Relaxed structures from a DFT study of the reaction Zn(CH3)2(g) → ZnCH3* + CH3* (dissociative adsorption; ZnCH3 goes to the As atom and CH3 to the Al atom) at two bonded surface atoms (bare Al and bare As) on clean AlAs(110)

They can include metastable forms and reference structures, such as a clean host or a free molecule. Learned potentials proposed many of the starting structures, and made any amorphous part.

A slab (Al30As30C2H18Zn), relaxed in r2SCAN+rVV10 with the first 24 atoms held:
81
Lattice="12.0183 0 0 0 11.331 0 0 0 27.5" pbc="T T F"
H 0 0.912 6
H 4.006 0.912 6
H 8.012 0.912 6
H 2.003 3.366 6.041
H 6.009 3.366 6.041
H 10.015 3.366 6.041
H 0 6.578 6
H 4.006 6.578 6
H 8.012 6.578 6
H 2.003 9.031 6.041
H 6.009 9.031 6.041
H 10.015 9.031 6.041
Al 0 0 7.29
Al 4.006 0 7.29
Al 8.012 0 7.29
As 2.003 4.249 7.29
As 6.009 4.249 7.29
As 10.015 4.249 7.29
Al 0 5.665 7.29
Al 4.006 5.665 7.29
Al 8.012 5.665 7.29
As 2.003 9.915 7.29
As 6.009 9.915 7.29
As 10.015 9.915 7.29
Al 2.003 8.408 9.238
As 8.012 1.348 9.318
As 4.014 1.358 9.309
As 12.011 1.358 9.309
Al 2.003 2.762 9.264
Al 6.015 2.769 9.273
Al 10.009 2.769 9.273
As 4.01 7.001 9.326
As 8.012 7.002 9.327
As 12.015 7.001 9.327
Al 6.012 8.422 9.267
Al 10.013 8.422 9.267
As 2.003 9.879 11.211
As 2.003 4.141 11.293
As 6.01 4.141 11.319
As 10.015 4.141 11.319
Al 4.009 5.562 11.302
Al 8.012 5.573 11.309
Al 12.016 5.562 11.302
As 6.02 9.829 11.298
As 10.005 9.829 11.298
Al 4.031 11.269 11.279
Al 8.012 11.28 11.311
Al 11.994 11.269 11.279
Al 2.004 8.407 13.152
As 0.007 1.349 13.307
As 4 1.349 13.307
As 8.012 1.404 13.322
As 0.009 6.992 13.284
As 3.998 6.992 13.284
As 8.013 7.016 13.309
Al 5.995 8.419 13.345
Al 10.03 8.419 13.345
Al 2.003 2.805 13.385
Al 5.986 2.829 13.443
Al 10.039 2.829 13.443
Al 4.098 10.811 14.813
Al 11.928 10.811 14.813
Al 8.013 10.864 14.83
Al 8.012 5.184 14.907
Al 0.077 5.451 15.226
Al 3.93 5.453 15.228
As 2.004 9.657 15.336
As 2.004 3.994 15.463
As 5.967 4.093 15.538
As 10.058 4.093 15.538
As 6.049 9.636 15.514
As 9.977 9.636 15.514
Zn 2.002 7.265 16.078
H 4.774 7.241 16.765
H 11.253 7.241 16.765
C 0.165 6.708 16.982
C 3.843 6.708 16.981
H 4.054 5.8 17.559
H 11.971 5.796 17.554
H 0.652 7.349 17.735
H 3.353 7.354 17.728

A slab (Al30As30C2H18Zn), relaxed in r2SCAN+rVV10 with the first 24 atoms held:
81
Lattice="12.0183 0 0 0 11.331 0 0 0 27.5" pbc="T T F"
H 0 0.912 6
H 4.006 0.912 6
H 8.012 0.912 6
H 2.003 3.366 6.041
H 6.009 3.366 6.041
H 10.015 3.366 6.041
H 0 6.578 6
H 4.006 6.578 6
H 8.012 6.578 6
H 2.003 9.031 6.041
H 6.009 9.031 6.041
H 10.015 9.031 6.041
Al 0 0 7.29
Al 4.006 0 7.29
Al 8.012 0 7.29
As 2.003 4.249 7.29
As 6.009 4.249 7.29
As 10.015 4.249 7.29
Al 0 5.665 7.29
Al 4.006 5.665 7.29
Al 8.012 5.665 7.29
As 2.003 9.915 7.29
As 6.009 9.915 7.29
As 10.015 9.915 7.29
As 0 1.348 9.323
As 4.007 1.337 9.323
As 8.012 1.35 9.317
Al 2.009 2.753 9.26
Al 6.004 2.756 9.264
Al 10.013 2.757 9.265
As 4.008 7.02 9.307
As 8.015 7.009 9.318
As 12.016 7.013 9.314
Al 2.001 8.431 9.269
Al 6.017 8.433 9.272
Al 10.013 8.432 9.27
As 6.009 4.146 11.301
As 10.007 4.141 11.307
As 2.005 4.159 11.292
Al 4.018 5.584 11.266
Al 8.007 5.582 11.291
Al 12.004 5.567 11.27
As 2.003 9.83 11.29
As 6.023 9.837 11.292
As 10.011 9.837 11.296
Al 0.003 11.256 11.304
Al 4.014 11.251 11.312
Al 8.013 11.274 11.305
As 12.013 7.046 13.235
As 4.023 7.092 13.216
As 0.004 1.333 13.346
As 4.026 1.27 13.339
As 8.007 1.358 13.337
Al 2.055 2.679 13.281
As 7.994 7.038 13.278
Al 5.973 2.754 13.368
Al 10.021 2.765 13.383
Al 1.999 8.484 13.378
Al 6.015 8.525 13.401
Al 9.998 8.459 13.364
Al 8.024 5.215 14.845
Al 4.147 5.313 14.782
Al 11.901 5.283 14.837
Al 0.018 10.756 14.871
Al 7.975 10.811 14.888
As 2.032 4.206 15.281
Al 3.967 11.103 15.338
As 6.024 4.034 15.513
As 10.006 4.01 15.54
As 1.999 9.6 15.506
As 9.997 9.646 15.507
As 5.984 9.675 15.539
H 2.592 1.304 16.632
H 4.301 1.944 16.699
C 3.653 1.067 16.825
Zn 2.517 3.293 17.431
H 3.748 0.67 17.836
C 2.605 3.387 19.352
H 3.584 3.043 19.687
H 2.443 4.403 19.711
H 1.845 2.738 19.79

A slab (Al30As30C2H18Zn), relaxed in r2SCAN+rVV10 with the first 24 atoms held:
81
Lattice="12.0183 0 0 0 11.331 0 0 0 27.5" pbc="T T F"
H 0 0.912 6
H 4.006 0.912 6
H 8.012 0.912 6
H 2.003 3.366 6.041
H 6.009 3.366 6.041
H 10.015 3.366 6.041
H 0 6.578 6
H 4.006 6.578 6
H 8.012 6.578 6
H 2.003 9.031 6.041
H 6.009 9.031 6.041
H 10.015 9.031 6.041
Al 0 0 7.29
Al 4.006 0 7.29
Al 8.012 0 7.29
As 2.003 4.249 7.29
As 6.009 4.249 7.29
As 10.015 4.249 7.29
Al 0 5.665 7.29
Al 4.006 5.665 7.29
Al 8.012 5.665 7.29
As 2.003 9.915 7.29
As 6.009 9.915 7.29
As 10.015 9.915 7.29
Al 2.003 2.749 9.249
Al 6.009 2.748 9.248
As 4.006 1.329 9.337
As 8.021 1.342 9.32
As 12.01 1.342 9.32
Al 10.015 2.766 9.269
As 4.006 7.02 9.31
As 8.017 7.015 9.323
As 12.013 7.015 9.323
Al 2.002 8.425 9.264
Al 6.011 8.425 9.265
Al 10.015 8.432 9.272
As 2.006 4.197 11.229
As 6.006 4.197 11.227
As 10.015 4.166 11.304
Al 4.006 5.627 11.307
Al 8.017 5.599 11.309
Al 12.013 5.599 11.308
As 1.978 9.81 11.3
As 6.036 9.809 11.302
As 10.016 9.78 11.336
Al 4.007 11.186 11.29
Al 8.027 11.242 11.293
Al 12.004 11.242 11.293
Al 2.029 2.807 13.239
Al 5.983 2.805 13.235
As 4.005 1.338 13.275
As 0.021 1.373 13.28
As 7.993 1.374 13.279
Al 10.016 2.755 13.346
As 4.006 7.058 13.277
As 0.035 6.969 13.37
As 7.976 6.968 13.372
Al 10.014 8.385 13.429
Al 2.029 8.476 13.402
Al 5.983 8.478 13.405
Al 0.006 10.851 14.839
Al 8.003 10.855 14.839
Al 8.046 5.088 14.916
Al 11.994 5.09 14.916
Al 3.999 11.103 15.247
As 2.136 4.073 15.347
As 5.881 4.077 15.34
Al 4.006 5.723 15.315
As 1.995 9.719 15.502
As 6.01 9.729 15.501
As 10.013 9.699 15.504
As 10.02 3.876 15.565
Zn 4.018 2.445 15.771
C 4.012 6.654 17.034
C 3.954 0.867 17.14
H 3.133 7.294 17.149
H 4.896 7.286 17.147
H 4.075 11.135 17.397
H 3.001 1.15 17.594
H 4.782 1.33 17.689
H 4.01 5.928 17.853
